Relaxed crystal structures

SrFe2Al9 (P6/mmm), relaxed in r2SCAN:
{"group": "P6/mmm", "cell": {"a": 7.951, "c": 3.877}, "sites": [["Sr", "1a", 0, 0, 0], ["Fe", "2c", "1/3", "2/3", 0], ["Al", "3f", 0.5, 0, 0], ["Al", "6m", 0.2152, 0.4304, 0.5]]}

Y2Fe9Al8 (R-3m), relaxed in r2SCAN:
{"group": "R-3m", "cell": {"a": 8.723, "c": 12.624}, "sites": [["Y", "6c", 0, 0, 0.3571], ["Al", "6c", 0, 0, 0.1173], ["Fe", "9d", 0.5, 0, 0.5], ["Al", "18f", 0.312, 0, 0], ["Fe", "18h", 0.5001, 0.4999, 0.1617]]}

FeCoAl2 (I4/mmm), relaxed in r2SCAN:
{"group": "I4/mmm", "cell": {"a": 3.921, "c": 6.2}, "sites": [["Fe", "2a", 0, 0, 0], ["Co", "2b", 0, 0, 0.5], ["Al", "4d", 0, 0.5, 0.25]]}

FeCo4Al3 (Im-3m), relaxed in r2SCAN:
{"group": "Im-3m", "cell": {"a": 5.651}, "sites": [["Fe", "2a", 0, 0, 0], ["Al", "6b", 0, 0.5, 0.5], ["Co", "8c", 0.25, 0.25, 0.25]]}

FeRh4Al3 (Im-3m), relaxed in r2SCAN:
{"group": "Im-3m", "cell": {"a": 5.963}, "sites": [["Fe", "2a", 0, 0, 0], ["Al", "6b", 0, 0.5, 0.5], ["Rh", "8c", 0.25, 0.25, 0.25]]}

FeCo3NiAl3 (R-3m), relaxed in r2SCAN:
{"group": "R-3m", "cell": {"a": 8.045, "c": 4.927}, "sites": [["Fe", "3a", 0, 0, 0], ["Ni", "3b", 0, 0, 0.5], ["Al", "9e", 0.5, 0, 0], ["Co", "9d", 0.5, 0, 0.5]]}

FeCo3NiAl3 (R-3m), relaxed in PBE:
{"group": "R-3m", "cell": {"a": 8.081, "c": 4.971}, "sites": [["Fe", "3a", 0, 0, 0], ["Ni", "3b", 0, 0, 0.5], ["Al", "9e", 0.5, 0, 0], ["Co", "9d", 0.5, 0, 0.5]]}

FeCo2Ni2Al3 (Fmmm), relaxed in r2SCAN:
{"group": "Fmmm", "cell": {"a": 7.99, "b": 8.014, "c": 5.816}, "sites": [["Fe", "4a", 0, 0, 0], ["Al", "4b", 0, 0, 0.5], ["Al", "8e", 0.25, 0.25, 0], ["Co", "8d", 0.25, 0, 0.25], ["Ni", "8c", 0, 0.25, 0.25]]}

FeNi4Al3 (Im-3m), relaxed in r2SCAN:
{"group": "Im-3m", "cell": {"a": 5.713}, "sites": [["Fe", "2a", 0, 0, 0], ["Al", "6b", 0, 0.5, 0.5], ["Ni", "8c", 0.25, 0.25, 0.25]]}

FeRh3PdAl3 (R-3m), relaxed in r2SCAN:
{"group": "R-3m", "cell": {"a": 8.468, "c": 5.191}, "sites": [["Fe", "3a", 0, 0, 0], ["Pd", "3b", 0, 0, 0.5], ["Al", "9e", 0.5, 0, 0], ["Rh", "9d", 0.5, 0, 0.5]]}

FeCo2NiAl2 (P-3m1), relaxed in r2SCAN:
{"group": "P-3m1", "cell": {"a": 4.027, "c": 4.957}, "sites": [["Fe", "1a", 0, 0, 0], ["Al", "2d", "1/3", "2/3", 0.3271], ["Ni", "1b", 0, 0, 0.5], ["Co", "2d", "1/3", "2/3", 0.8339]]}
